Relaxed structures from a DFT study of Rh on W's site in free-standing monolayer 2H-WSe2

They can include metastable forms and reference structures, such as a clean host or a free molecule. Learned potentials proposed many of the starting structures, and made any amorphous part.

A slab (RhSe72W35, charge +1), relaxed in r2SCAN+rVV10:
108
Lattice="19.7951 0 0 -9.8975 17.143 0 0 0 19" pbc="T T F"
Se 3.27 1.9 7.84
Se 6.585 1.902 7.833
Se 9.899 1.9 7.829
Se 13.212 1.901 7.836
Se 16.525 1.899 7.843
Se 0 2.055 7.807
Se 8.246 4.749 7.831
Se 11.551 4.749 7.833
Se -1.655 4.829 7.823
Se 1.655 4.829 7.822
Se 4.944 4.759 7.827
Se 14.851 4.759 7.829
Se -3.303 7.64 7.83
Se 3.304 7.641 7.829
Se 6.595 7.604 7.83
Se 9.898 7.596 7.829
Se 13.201 7.603 7.83
Se 0 7.659 7.826
Se 8.238 10.436 7.834
Se 11.558 10.436 7.834
Se -4.954 10.477 7.83
Se -1.652 10.496 7.831
Se 1.654 10.496 7.831
Se 4.955 10.478 7.83
Se 9.897 13.227 7.8
Se -6.608 13.323 7.811
Se -3.311 13.34 7.838
Se 0.001 13.346 7.83
Se 3.312 13.34 7.84
Se 6.608 13.324 7.813
Se -4.975 16.182 7.82
Se -1.66 16.196 7.836
Se 1.662 16.196 7.837
Se 4.975 16.182 7.824
Se -8.361 16.18 7.936
Se 8.361 16.18 7.938
W 9.898 0.004 9.498
Rh 0 0.301 9.499
W 8.245 2.846 9.496
W 11.551 2.846 9.498
W -1.633 2.937 9.498
W 1.634 2.936 9.497
W 4.931 2.859 9.496
W 14.865 2.859 9.499
W -3.309 5.736 9.498
W 3.31 5.736 9.496
W 6.592 5.701 9.496
W 9.898 5.698 9.497
W 13.204 5.701 9.498
W 0 5.764 9.497
W 8.246 8.538 9.498
W 11.55 8.539 9.498
W -1.652 8.593 9.497
W 1.652 8.593 9.497
W 4.954 8.575 9.497
W 14.842 8.575 9.498
W -6.598 11.426 9.498
W -3.309 11.431 9.497
W 0 11.445 9.498
W 3.31 11.431 9.499
W 6.598 11.425 9.5
W 9.898 11.372 9.5
W 8.299 14.143 9.501
W 11.497 14.143 9.499
W -4.976 14.29 9.497
W -1.653 14.291 9.497
W 1.654 14.291 9.499
W 4.977 14.29 9.501
W -6.606 17.121 9.497
W -3.327 17.141 9.496
W 3.328 17.141 9.5
W 6.607 17.121 9.501
Se -8.359 16.181 11.061
Se 8.362 16.181 11.063
Se 3.271 1.901 11.153
Se 6.584 1.902 11.159
Se 9.897 1.9 11.166
Se 13.211 1.903 11.162
Se 16.525 1.901 11.156
Se 0.001 2.056 11.189
Se 8.245 4.749 11.162
Se 11.55 4.749 11.163
Se -1.654 4.83 11.172
Se 1.656 4.829 11.17
Se 4.944 4.759 11.165
Se 14.852 4.76 11.168
Se -3.303 7.64 11.165
Se 3.304 7.639 11.164
Se 6.594 7.603 11.165
Se 9.898 7.595 11.167
Se 13.202 7.603 11.165
Se 0 7.659 11.168
Se 8.238 10.435 11.164
Se 11.559 10.435 11.163
Se -4.954 10.477 11.166
Se -1.652 10.495 11.164
Se 1.653 10.495 11.164
Se 4.954 10.476 11.167
Se 9.899 13.227 11.2
Se -6.606 13.323 11.186
Se -3.311 13.34 11.157
Se 0 13.346 11.166
Se 3.311 13.339 11.16
Se 6.608 13.323 11.188
Se -4.974 16.182 11.173
Se -1.661 16.196 11.159
Se 1.66 16.196 11.161
Se 4.975 16.182 11.177

A slab (RhSe72W35, charge +1, net moment 2 μB), relaxed in r2SCAN+rVV10:
108
Lattice="19.7951 0 0 -9.8975 17.143 0 0 0 19" pbc="T T F"
Se 3.277 1.892 7.844
Se 6.59 1.901 7.835
Se 9.89 1.904 7.832
Se 13.184 1.907 7.835
Se 16.474 1.925 7.83
Se -1.656 4.807 7.811
Se 1.644 4.787 7.824
Se 4.942 4.755 7.836
Se 8.241 4.757 7.835
Se 11.539 4.761 7.834
Se 14.835 4.773 7.833
Se -3.303 7.627 7.833
Se 0.001 7.634 7.835
Se 3.301 7.623 7.835
Se 6.595 7.612 7.833
Se 9.893 7.612 7.834
Se 13.193 7.616 7.832
Se -4.943 10.468 7.833
Se -1.644 10.479 7.833
Se 1.655 10.482 7.833
Se 4.955 10.477 7.835
Se 8.244 10.463 7.835
Se 11.551 10.46 7.834
Se -6.562 13.304 7.811
Se -3.285 13.326 7.835
Se 0.008 13.335 7.833
Se 3.307 13.337 7.84
Se 6.596 13.337 7.813
Se 9.905 13.303 7.83
Se -4.929 16.172 7.825
Se -1.644 16.189 7.835
Se 1.654 16.194 7.835
Se 4.951 16.186 7.812
Se -0.032 1.948 7.871
Se -8.226 16.139 7.87
Se 8.327 16.236 7.936
W 9.899 0.003 9.5
W 16.434 0.03 9.499
Rh 0.156 0.088 9.5
W 4.936 2.849 9.501
W 1.635 2.903 9.5
W 8.24 2.852 9.501
W 11.536 2.857 9.5
W 14.83 2.868 9.5
W 18.077 2.941 9.5
W -3.303 5.725 9.5
W -0.005 5.728 9.5
W 3.296 5.716 9.501
W 6.591 5.709 9.501
W 9.891 5.71 9.5
W 13.188 5.717 9.5
W -1.652 8.578 9.5
W 1.654 8.58 9.5
W 4.953 8.57 9.5
W 8.243 8.561 9.5
W 11.545 8.561 9.5
W 14.842 8.568 9.5
W -6.59 11.419 9.5
W -3.294 11.422 9.5
W 0.006 11.432 9.5
W 3.306 11.428 9.5
W 6.603 11.438 9.5
W 9.9 11.408 9.5
W 8.243 14.216 9.5
W 11.587 14.184 9.5
W -4.939 14.273 9.5
W -1.639 14.285 9.5
W 1.653 14.29 9.5
W 4.967 14.296 9.499
W -6.566 17.106 9.5
W -3.299 17.138 9.501
W 3.31 17.141 9.5
Se -0.033 1.948 11.129
Se -8.226 16.139 11.13
Se 8.327 16.236 11.063
Se 3.277 1.891 11.157
Se 6.59 1.901 11.166
Se 9.89 1.904 11.168
Se 13.185 1.907 11.165
Se 16.474 1.925 11.17
Se -1.656 4.806 11.189
Se 1.643 4.787 11.177
Se 4.942 4.755 11.166
Se 8.241 4.757 11.166
Se 11.539 4.76 11.167
Se 14.835 4.772 11.166
Se -3.303 7.627 11.167
Se 0.001 7.634 11.165
Se 3.301 7.624 11.166
Se 6.595 7.612 11.168
Se 9.893 7.612 11.167
Se 13.193 7.616 11.169
Se -4.943 10.468 11.167
Se -1.643 10.479 11.168
Se 1.656 10.482 11.168
Se 4.955 10.478 11.165
Se 8.244 10.464 11.165
Se 11.551 10.46 11.167
Se -6.562 13.305 11.189
Se -3.285 13.326 11.165
Se 0.009 13.335 11.168
Se 3.307 13.337 11.16
Se 6.596 13.337 11.187
Se 9.905 13.303 11.17
Se -4.929 16.172 11.176
Se -1.644 16.189 11.166
Se 1.655 16.194 11.165
Se 4.951 16.186 11.186

A slab (RhSe72W35, charge +1), relaxed in r2SCAN+rVV10:
108
Lattice="19.7951 0 0 -9.8975 17.143 0 0 0 19" pbc="T T F"
Se -8.146 16.125 7.646
Se 8.147 16.125 7.645
Se 8.241 10.447 7.727
Se 11.554 10.447 7.727
Se -4.938 10.458 7.742
Se 4.938 10.458 7.741
Se -6.557 13.289 7.703
Se -3.282 13.326 7.739
Se 0 13.334 7.749
Se 3.282 13.325 7.738
Se 6.557 13.289 7.702
Se 9.898 13.296 7.692
Se -4.918 16.185 7.736
Se 4.918 16.185 7.735
Se 3.233 1.926 7.821
Se 6.58 1.913 7.771
Se 9.897 1.909 7.765
Se 13.215 1.913 7.77
Se 16.562 1.926 7.82
Se 4.938 4.75 7.781
Se 14.858 4.75 7.78
Se -1.637 4.773 7.82
Se 1.638 4.773 7.821
Se 8.243 4.753 7.767
Se 11.552 4.753 7.767
Se -3.295 7.618 7.766
Se 0 7.623 7.778
Se 3.295 7.618 7.766
Se 6.594 7.6 7.755
Se 9.898 7.598 7.75
Se 13.202 7.6 7.755
Se -1.645 10.473 7.754
Se 1.645 10.473 7.754
Se -1.644 16.197 7.756
Se 1.644 16.197 7.756
Se 0 1.867 7.96
Rh 9.897 16.8 9.164
W -8.212 14.257 9.34
W 8.212 14.257 9.339
W 6.599 0.001 9.422
W 9.898 0.003 9.426
W 13.196 0.001 9.422
W 8.243 2.851 9.434
W 11.552 2.851 9.434
W -3.308 5.734 9.449
W 3.309 5.734 9.449
W 6.596 5.707 9.435
W 9.898 5.705 9.428
W 13.2 5.707 9.434
W -1.651 8.584 9.434
W 1.652 8.584 9.434
W 4.953 8.569 9.421
W 8.248 8.56 9.411
W 11.548 8.56 9.411
W 14.842 8.569 9.421
W -3.299 11.427 9.411
W 0 11.434 9.42
W 3.299 11.427 9.411
W 6.598 11.414 9.394
W 9.898 11.41 9.377
W 13.198 11.414 9.394
W -4.942 14.27 9.395
W -1.647 14.286 9.415
W 1.648 14.286 9.415
W 4.943 14.27 9.394
W -6.578 17.105 9.407
W 6.578 17.105 9.406
W 4.933 2.848 9.454
W 14.862 2.848 9.453
W 0 5.752 9.481
W -1.624 2.923 9.553
W 1.624 2.923 9.554
Se 9.897 13.339 11.006
Se -8.282 16.201 10.962
Se 8.281 16.201 10.961
Se 3.28 1.869 11.124
Se 6.596 1.894 11.104
Se 9.898 1.901 11.099
Se 13.2 1.894 11.103
Se 16.515 1.868 11.123
Se 4.953 4.76 11.113
Se 8.25 4.758 11.098
Se 11.546 4.758 11.098
Se 14.843 4.76 11.112
Se -3.31 7.646 11.103
Se 3.311 7.646 11.103
Se 6.605 7.621 11.09
Se 9.898 7.617 11.083
Se 13.191 7.621 11.089
Se 0 7.669 11.12
Se -4.956 10.481 11.076
Se -1.653 10.493 11.089
Se 1.654 10.494 11.089
Se 4.956 10.481 11.076
Se 8.255 10.476 11.061
Se 11.54 10.476 11.061
Se -6.605 13.326 11.052
Se -3.301 13.33 11.075
Se 0 13.338 11.085
Se 3.302 13.33 11.074
Se 6.605 13.326 11.051
Se -4.938 16.16 11.076
Se -1.649 16.186 11.088
Se 1.65 16.186 11.087
Se 4.938 16.16 11.075
Se -1.671 4.852 11.157
Se 1.672 4.853 11.158
Se 0 2.192 11.355

A slab (RhSe72W35, charge +2, net moment 1 μB), relaxed in HSE06:
108
Lattice="19.7233 0 0 -9.8616 17.0809 0 0 0 19" pbc="T T F"
Se 3.27 1.895 7.843
Se 6.567 1.897 7.838
Se 9.862 1.896 7.834
Se 13.156 1.897 7.838
Se 16.453 1.896 7.844
Se 0 1.997 7.84
Se 4.93 4.744 7.834
Se 8.217 4.736 7.836
Se 11.506 4.736 7.836
Se 14.794 4.744 7.834
Se -1.647 4.799 7.827
Se 1.647 4.799 7.827
Se -3.291 7.605 7.836
Se 0 7.621 7.833
Se 3.291 7.605 7.836
Se 6.573 7.579 7.834
Se 9.862 7.574 7.835
Se 13.15 7.579 7.834
Se -4.933 10.435 7.836
Se 4.933 10.435 7.836
Se 8.212 10.41 7.836
Se 11.512 10.41 7.836
Se -1.645 10.45 7.835
Se 1.645 10.45 7.835
Se 9.862 13.225 7.828
Se -6.561 13.268 7.81
Se -3.29 13.288 7.841
Se 0 13.293 7.835
Se 3.29 13.288 7.841
Se 6.561 13.268 7.811
Se -4.938 16.121 7.824
Se -1.648 16.136 7.839
Se 1.649 16.136 7.839
Se 4.938 16.122 7.825
Se -8.287 16.124 7.921
Se 8.288 16.124 7.922
W 9.862 0.005 9.5
Rh 0 0.2 9.5
W 4.92 2.848 9.5
W 8.217 2.84 9.5
W 11.507 2.84 9.5
W 14.804 2.848 9.5
W -1.635 2.914 9.5
W 1.635 2.914 9.5
W -3.295 5.707 9.5
W 0 5.729 9.5
W 3.295 5.707 9.5
W 6.571 5.685 9.5
W 9.862 5.682 9.5
W 13.152 5.685 9.5
W 4.937 8.539 9.5
W 8.215 8.519 9.5
W 11.508 8.519 9.5
W 14.786 8.539 9.5
W -1.646 8.555 9.5
W 1.646 8.555 9.5
W 9.862 11.347 9.5
W -3.292 11.387 9.5
W 0 11.397 9.5
W 3.293 11.387 9.5
W 6.576 11.383 9.5
W 13.147 11.383 9.5
W 8.208 14.127 9.5
W 11.515 14.127 9.5
W -4.948 14.235 9.5
W -1.643 14.239 9.5
W 1.644 14.239 9.5
W 4.948 14.235 9.5
W -6.561 17.063 9.5
W -3.305 17.079 9.5
W 3.305 17.079 9.5
W 6.561 17.063 9.5
Se -8.287 16.124 11.078
Se 8.288 16.124 11.078
Se 3.27 1.895 11.156
Se 6.567 1.897 11.161
Se 9.862 1.896 11.166
Se 13.156 1.897 11.162
Se 16.453 1.896 11.156
Se 0 1.997 11.16
Se 4.93 4.744 11.166
Se 8.217 4.736 11.164
Se 11.506 4.736 11.164
Se 14.794 4.744 11.166
Se -1.647 4.799 11.173
Se 1.647 4.799 11.173
Se -3.291 7.605 11.164
Se 0 7.621 11.167
Se 3.291 7.605 11.164
Se 6.573 7.579 11.166
Se 9.862 7.574 11.165
Se 13.15 7.579 11.166
Se -4.933 10.435 11.164
Se 4.933 10.435 11.164
Se 8.212 10.41 11.164
Se 11.512 10.41 11.164
Se -1.645 10.45 11.165
Se 1.645 10.45 11.165
Se 9.862 13.226 11.172
Se -6.561 13.268 11.189
Se -3.29 13.288 11.159
Se 0 13.293 11.165
Se 3.29 13.288 11.159
Se 6.561 13.268 11.19
Se -4.938 16.122 11.175
Se -1.648 16.136 11.161
Se 1.649 16.136 11.161
Se 4.938 16.122 11.176

A slab (RhSe72W35, charge +1), relaxed in HSE06:
108
Lattice="19.7233 0 0 -9.8616 17.0809 0 0 0 19" pbc="T T F"
Se 3.257 1.893 7.848
Se 6.559 1.893 7.84
Se 9.862 1.891 7.835
Se 13.165 1.893 7.841
Se 16.466 1.893 7.848
Se 0 2.052 7.816
Se 4.925 4.741 7.834
Se 8.215 4.73 7.838
Se 11.509 4.73 7.838
Se 14.799 4.741 7.834
Se -1.649 4.816 7.829
Se 1.649 4.816 7.829
Se -3.292 7.614 7.836
Se 0 7.634 7.831
Se 3.292 7.614 7.835
Se 6.569 7.574 7.836
Se 9.862 7.564 7.834
Se 13.154 7.573 7.836
Se -4.936 10.439 7.834
Se 4.936 10.439 7.834
Se 8.206 10.394 7.839
Se 11.517 10.394 7.839
Se -1.647 10.459 7.836
Se 1.647 10.459 7.836
Se 9.862 13.17 7.803
Se -6.586 13.273 7.818
Se -3.301 13.292 7.844
Se 0 13.298 7.835
Se 3.301 13.292 7.844
Se 6.586 13.273 7.818
Se -4.96 16.123 7.826
Se -1.655 16.136 7.841
Se 1.656 16.136 7.842
Se 4.96 16.123 7.827
Se -8.345 16.124 7.945
Se 8.345 16.124 7.945
W 9.862 0.002 9.5
Rh 0 0.306 9.5
W 4.911 2.847 9.5
W 8.214 2.834 9.5
W 11.51 2.834 9.5
W 14.812 2.847 9.5
W -1.625 2.93 9.5
W 1.625 2.93 9.5
W -3.297 5.718 9.5
W 0 5.748 9.5
W 3.297 5.718 9.499
W 6.567 5.678 9.5
W 9.862 5.674 9.5
W 13.157 5.678 9.5
W 4.936 8.544 9.499
W 8.215 8.504 9.5
W 11.508 8.504 9.5
W 14.787 8.544 9.5
W -1.646 8.564 9.499
W 1.646 8.564 9.499
W 9.862 11.324 9.5
W -3.298 11.39 9.5
W 0 11.405 9.499
W 3.298 11.39 9.499
W 6.573 11.381 9.5
W 13.15 11.381 9.5
W 8.275 14.09 9.5
W 11.448 14.09 9.5
W -4.96 14.24 9.5
W -1.648 14.239 9.499
W 1.648 14.239 9.5
W 4.96 14.24 9.5
W -6.588 17.056 9.5
W -3.317 17.077 9.5
W 3.317 17.077 9.5
W 6.589 17.056 9.5
Se -8.345 16.124 11.054
Se 8.345 16.124 11.055
Se 3.257 1.893 11.152
Se 6.559 1.893 11.159
Se 9.862 1.891 11.164
Se 13.165 1.893 11.159
Se 16.466 1.893 11.152
Se 0 2.052 11.184
Se 4.925 4.741 11.165
Se 8.215 4.729 11.161
Se 11.509 4.73 11.161
Se 14.799 4.741 11.165
Se -1.649 4.816 11.17
Se 1.649 4.816 11.17
Se -3.291 7.614 11.164
Se 0 7.635 11.167
Se 3.292 7.614 11.163
Se 6.569 7.573 11.164
Se 9.862 7.564 11.165
Se 13.154 7.574 11.164
Se -4.936 10.439 11.165
Se 4.936 10.439 11.165
Se 8.206 10.394 11.161
Se 11.517 10.394 11.161
Se -1.647 10.459 11.163
Se 1.647 10.459 11.162
Se 9.862 13.17 11.197
Se -6.586 13.273 11.182
Se -3.301 13.292 11.156
Se 0 13.298 11.164
Se 3.301 13.292 11.156
Se 6.586 13.273 11.182
Se -4.96 16.123 11.173
Se -1.655 16.136 11.158
Se 1.655 16.136 11.158
Se 4.96 16.123 11.173

A slab (RhSe72W35, charge +1, net moment 2 μB), relaxed in HSE06:
108
Lattice="19.7233 0 0 -9.8616 17.0809 0 0 0 19" pbc="T T F"
Se 3.263 1.884 7.848
Se 6.564 1.893 7.838
Se 9.853 1.897 7.836
Se 13.135 1.9 7.838
Se 16.412 1.921 7.835
Se 4.922 4.738 7.838
Se 8.21 4.739 7.838
Se 11.496 4.743 7.837
Se -1.652 4.792 7.815
Se 1.637 4.771 7.828
Se 14.78 4.757 7.837
Se -3.291 7.601 7.836
Se 0.001 7.608 7.838
Se 3.289 7.597 7.838
Se 6.57 7.584 7.836
Se 9.856 7.584 7.837
Se 13.144 7.589 7.835
Se -4.924 10.429 7.836
Se -1.637 10.442 7.836
Se 1.65 10.445 7.836
Se 4.936 10.44 7.839
Se 8.213 10.425 7.838
Se 11.51 10.421 7.837
Se -6.537 13.254 7.815
Se -3.272 13.277 7.838
Se 0.009 13.287 7.836
Se 3.296 13.29 7.844
Se 6.573 13.289 7.817
Se 9.87 13.252 7.835
Se -4.911 16.112 7.828
Se -1.638 16.13 7.838
Se 1.648 16.135 7.839
Se 4.933 16.128 7.817
Se -0.036 1.94 7.876
Se -8.199 16.08 7.876
Se 8.309 16.184 7.944
W 9.863 0.002 9.5
W 16.377 0.03 9.5
Rh 0.163 0.093 9.5
W 4.916 2.838 9.5
W 8.209 2.842 9.5
W 11.493 2.846 9.5
W 1.623 2.893 9.5
W 14.774 2.86 9.5
W 18.012 2.933 9.5
W -3.292 5.707 9.5
W -0.006 5.709 9.5
W 3.282 5.697 9.5
W 6.565 5.687 9.5
W 9.853 5.688 9.5
W 13.139 5.696 9.5
W -1.646 8.548 9.5
W 1.648 8.55 9.5
W 4.934 8.54 9.5
W 8.212 8.529 9.5
W 11.503 8.53 9.5
W 14.788 8.538 9.5
W -6.565 11.375 9.5
W -3.281 11.381 9.5
W 0.007 11.391 9.5
W 3.294 11.388 9.5
W 6.578 11.396 9.5
W 9.864 11.364 9.5
W 11.546 14.132 9.5
W -4.92 14.221 9.5
W -1.633 14.232 9.5
W 1.648 14.239 9.5
W 4.95 14.245 9.5
W 8.215 14.167 9.5
W -6.545 17.04 9.5
W -3.287 17.075 9.5
W 3.297 17.079 9.5
Se -0.036 1.94 11.124
Se -8.199 16.08 11.124
Se 8.309 16.184 11.056
Se 3.263 1.884 11.152
Se 6.564 1.893 11.162
Se 9.853 1.897 11.164
Se 13.135 1.9 11.162
Se 16.412 1.921 11.165
Se 4.922 4.738 11.162
Se 8.209 4.739 11.162
Se 11.496 4.743 11.163
Se -1.651 4.792 11.185
Se 1.637 4.771 11.172
Se 14.78 4.757 11.163
Se -3.291 7.601 11.164
Se 0.001 7.608 11.162
Se 3.289 7.597 11.162
Se 6.57 7.584 11.164
Se 9.856 7.584 11.163
Se 13.144 7.589 11.165
Se -4.924 10.429 11.164
Se -1.637 10.442 11.164
Se 1.65 10.445 11.164
Se 4.936 10.44 11.162
Se 8.213 10.425 11.162
Se 11.51 10.421 11.163
Se -6.537 13.254 11.185
Se -3.272 13.277 11.162
Se 0.009 13.287 11.164
Se 3.296 13.29 11.157
Se 6.573 13.289 11.183
Se 9.87 13.252 11.165
Se -4.911 16.112 11.172
Se -1.638 16.13 11.163
Se 1.648 16.135 11.162
Se 4.934 16.128 11.183

A slab (RhSe72W35, charge +1), relaxed in HSE06:
108
Lattice="19.7233 0 0 -9.8616 17.0809 0 0 0 19" pbc="T T F"
Se -8.121 16.066 7.644
Se 8.119 16.067 7.644
Se -4.919 10.42 7.74
Se 4.919 10.42 7.74
Se 8.211 10.408 7.726
Se 11.513 10.408 7.726
Se -6.532 13.241 7.701
Se 6.532 13.241 7.701
Se 9.862 13.246 7.69
Se -3.27 13.277 7.737
Se 0 13.286 7.748
Se 3.27 13.277 7.738
Se -4.901 16.127 7.734
Se 4.901 16.128 7.737
Se 3.221 1.922 7.82
Se 6.557 1.906 7.771
Se 9.862 1.902 7.767
Se 13.167 1.906 7.773
Se 16.502 1.921 7.822
Se 4.919 4.733 7.781
Se 8.214 4.735 7.768
Se 11.511 4.735 7.769
Se 14.804 4.732 7.783
Se -1.632 4.758 7.821
Se 1.632 4.758 7.82
Se -3.283 7.59 7.767
Se 0 7.596 7.778
Se 3.283 7.591 7.766
Se 6.569 7.572 7.755
Se 9.862 7.57 7.75
Se 13.154 7.571 7.756
Se -1.639 10.435 7.753
Se 1.639 10.435 7.753
Se -1.638 16.138 7.755
Se 1.639 16.138 7.756
Se -0.001 1.862 7.963
Rh 9.862 16.741 9.156
W -8.184 14.207 9.333
W 8.185 14.206 9.333
W 6.575 0.001 9.418
W 9.862 0.002 9.423
W 13.148 0.001 9.42
W 4.916 2.838 9.45
W 8.213 2.841 9.432
W 11.51 2.84 9.433
W -3.295 5.714 9.448
W 3.296 5.714 9.447
W 6.572 5.687 9.432
W 9.862 5.684 9.425
W 13.152 5.687 9.433
W 4.935 8.539 9.418
W 8.218 8.529 9.407
W 11.506 8.529 9.407
W 14.789 8.539 9.418
W -1.645 8.553 9.431
W 1.645 8.554 9.431
W -3.287 11.386 9.407
W 0 11.393 9.416
W 3.287 11.386 9.407
W 6.573 11.373 9.389
W 9.862 11.369 9.372
W 13.151 11.373 9.389
W -4.924 14.219 9.389
W -1.642 14.234 9.411
W 1.642 14.234 9.411
W 4.924 14.219 9.39
W -6.56 17.04 9.401
W 6.56 17.04 9.403
W 14.807 2.838 9.452
W 1.619 2.915 9.549
W 0 5.733 9.478
W -1.619 2.915 9.55
Se -6.581 13.278 11.042
Se 6.582 13.277 11.042
Se 9.862 13.29 10.997
Se -8.256 16.142 10.952
Se 8.257 16.141 10.953
Se 3.269 1.861 11.115
Se 6.571 1.886 11.097
Se 9.861 1.893 11.093
Se 13.151 1.886 11.099
Se 16.455 1.861 11.117
Se 4.935 4.743 11.106
Se 8.219 4.741 11.092
Se 11.504 4.741 11.093
Se 14.789 4.743 11.108
Se -3.298 7.62 11.097
Se 0 7.643 11.114
Se 3.299 7.62 11.097
Se 6.58 7.594 11.082
Se 9.862 7.591 11.076
Se 13.143 7.594 11.083
Se -4.938 10.444 11.069
Se 4.938 10.444 11.069
Se 8.225 10.439 11.053
Se 11.499 10.439 11.053
Se -1.648 10.457 11.082
Se 1.648 10.457 11.082
Se -3.29 13.282 11.066
Se 0 13.29 11.077
Se 3.29 13.282 11.067
Se -4.922 16.102 11.067
Se -1.644 16.127 11.08
Se 1.644 16.126 11.081
Se 4.922 16.101 11.069
Se -1.664 4.837 11.152
Se 1.666 4.836 11.151
Se 0.001 2.196 11.356

A slab (RhSe72W35, charge +1), relaxed in HSE06:
108
Lattice="19.7233 0 0 -9.8616 17.0809 0 0 0 19" pbc="T T F"
Se 3.265 1.885 7.847
Se 6.565 1.894 7.837
Se 9.854 1.897 7.835
Se 13.136 1.899 7.839
Se 16.413 1.92 7.836
Se 4.923 4.739 7.838
Se 8.21 4.74 7.837
Se 11.497 4.743 7.837
Se -1.651 4.791 7.816
Se 1.637 4.772 7.828
Se 14.781 4.756 7.837
Se -3.291 7.601 7.836
Se 0.001 7.607 7.838
Se 3.289 7.597 7.837
Se 6.57 7.585 7.835
Se 9.856 7.584 7.837
Se 13.144 7.589 7.835
Se -4.925 10.43 7.836
Se -1.637 10.441 7.835
Se 1.649 10.445 7.835
Se 4.936 10.44 7.838
Se 8.213 10.426 7.838
Se 11.509 10.422 7.837
Se -6.538 13.256 7.815
Se -3.273 13.278 7.838
Se 0.009 13.286 7.835
Se 3.295 13.29 7.844
Se 6.571 13.288 7.817
Se 9.87 13.254 7.836
Se -4.91 16.113 7.827
Se -1.637 16.13 7.837
Se 1.648 16.135 7.838
Se 4.932 16.128 7.817
Se -0.033 1.941 7.875
Se -8.197 16.082 7.874
Se 8.311 16.186 7.95
W 9.863 0.002 9.5
W 16.374 0.028 9.501
Rh 0.167 0.096 9.501
W 4.918 2.839 9.499
W 8.209 2.842 9.499
W 11.493 2.846 9.5
W 1.626 2.894 9.5
W 14.774 2.859 9.501
W 18.013 2.932 9.501
W -3.292 5.706 9.5
W -0.005 5.709 9.5
W 3.283 5.698 9.499
W 6.566 5.688 9.499
W 9.854 5.689 9.499
W 13.139 5.697 9.5
W -1.646 8.548 9.5
W 1.648 8.55 9.5
W 4.934 8.54 9.5
W 8.212 8.53 9.5
W 11.503 8.53 9.5
W 14.788 8.538 9.5
W -6.566 11.377 9.5
W -3.281 11.381 9.499
W 0.006 11.391 9.5
W 3.293 11.388 9.5
W 6.577 11.396 9.5
W 9.863 11.365 9.5
W 11.546 14.134 9.5
W -4.92 14.221 9.499
W -1.633 14.233 9.499
W 1.647 14.239 9.5
W 4.949 14.245 9.501
W 8.212 14.166 9.501
W -6.543 17.042 9.5
W -3.285 17.075 9.499
W 3.296 17.079 9.501
Se -0.033 1.941 11.126
Se -8.196 16.081 11.126
Se 8.312 16.186 11.052
Se 3.265 1.885 11.152
Se 6.565 1.894 11.161
Se 9.853 1.897 11.164
Se 13.135 1.9 11.162
Se 16.413 1.921 11.166
Se 4.923 4.739 11.161
Se 8.21 4.74 11.161
Se 11.496 4.744 11.163
Se -1.65 4.792 11.185
Se 1.638 4.772 11.172
Se 14.78 4.756 11.163
Se -3.291 7.601 11.163
Se 0.001 7.608 11.162
Se 3.289 7.597 11.162
Se 6.57 7.584 11.164
Se 9.856 7.584 11.162
Se 13.144 7.589 11.165
Se -4.925 10.43 11.163
Se -1.638 10.442 11.164
Se 1.649 10.445 11.164
Se 4.936 10.44 11.162
Se 8.213 10.425 11.162
Se 11.51 10.422 11.163
Se -6.537 13.256 11.184
Se -3.273 13.278 11.161
Se 0.008 13.286 11.164
Se 3.295 13.289 11.157
Se 6.571 13.288 11.185
Se 9.87 13.253 11.165
Se -4.91 16.113 11.171
Se -1.638 16.13 11.162
Se 1.647 16.135 11.162
Se 4.932 16.128 11.185
